Relaxed structures: CsLaTe2

Films of CsLaTe2 with (11-20) faces were cut to different thicknesses. Each has the bulk's composition, and bare surfaces. Indices refer to the conventional cell of the ordered crystal (R-3m). The in-plane lattice was held at the bulk's, and all atoms relaxed.

CsLaTe2 (R-3m), relaxed in HSE06:
{"group": "R-3m", "cell": {"a": 4.757, "c": 26.708}, "sites": [["Cs", "3a", 0, 0, 0], ["La", "3b", 0, 0, 0.5], ["Te", "6c", 0, 0, 0.2321]]}

The (11-20) surface of CsLaTe2 (R-3m), 7.0 Å film, relaxed in HSE06:
12
Lattice="9.316 0.0034 0 -2.4327 7.8733 0 0 0 17.6884" pbc="T T F"
Cs -1.216 3.937 6.125
Te 2.347 1.979 6.442
Te 4.537 5.898 6.442
La 4.658 0.002 6.809
Cs 0 0 8.844
Te 6.061 1.957 8.844
La 3.442 3.938 8.844
Te 0.822 5.919 8.844
La 4.658 0.002 10.879
Te 2.347 1.979 11.246
Te 4.537 5.898 11.246
Cs -1.216 3.937 11.564

The (11-20) surface of CsLaTe2 (R-3m), 9.4 Å film, relaxed in HSE06:
16
Lattice="9.316 0.0034 0 -2.4327 7.8733 0 0 0 20.0325" pbc="T T F"
Cs -1.216 3.937 6.214
Te 2.338 1.954 6.348
Te 4.546 5.923 6.348
La 4.658 0.002 6.97
Cs 0 0 8.609
La 3.442 3.938 8.551
Te 5.985 1.928 8.953
Te 0.898 5.949 8.953
Te 2.114 2.012 11.079
Te 4.769 5.865 11.079
Cs -1.216 3.937 11.424
La 4.658 0.002 11.482
La 3.442 3.938 13.062
Te 5.762 1.986 13.685
Te 1.121 5.89 13.685
Cs 0 0 13.819

The (11-20) surface of CsLaTe2 (R-3m), 11.7 Å film, relaxed in HSE06:
20
Lattice="9.316 0.0034 0 -2.4327 7.8733 0 0 0 22.3767" pbc="T T F"
Cs -1.216 3.937 6.127
Te 2.317 1.963 6.389
Te 4.567 5.914 6.389
La 4.658 0.002 6.83
Cs 0 0 8.728
La 3.442 3.938 8.679
Te 6 1.898 8.854
Te 0.883 5.979 8.854
La 4.658 0.002 11.188
Te 2.231 2.128 11.188
Cs -1.216 3.937 11.188
Te 4.652 5.749 11.188
Te 6 1.898 13.523
Te 0.883 5.979 13.523
Cs 0 0 13.649
La 3.442 3.938 13.697
La 4.658 0.002 15.547
Te 2.317 1.963 15.987
Te 4.567 5.914 15.987
Cs -1.216 3.937 16.249

The (11-20) surface of CsLaTe2 (R-3m), 14.1 Å film, relaxed in HSE06:
24
Lattice="9.316 0.0034 0 -2.4327 7.8733 0 0 0 24.7209" pbc="T T F"
Cs -1.216 3.937 6.136
Te 2.328 1.956 6.344
Te 4.556 5.921 6.344
La 4.658 0.002 6.884
Cs 0 0 8.634
La 3.442 3.938 8.594
Te 6.003 1.915 8.882
Te 0.88 5.962 8.882
Te 2.199 2.113 11.106
Te 4.685 5.764 11.106
La 4.658 0.002 11.312
Cs -1.216 3.937 11.295
Cs 0 0 13.426
La 3.442 3.938 13.409
Te 5.901 1.827 13.614
Te 0.982 6.049 13.614
Te 2.097 2.025 15.839
Te 4.787 5.851 15.839
La 4.658 0.002 16.126
Cs -1.216 3.937 16.087
La 3.442 3.938 17.837
Te 5.772 1.984 18.377
Te 1.111 5.893 18.377
Cs 0 0 18.585
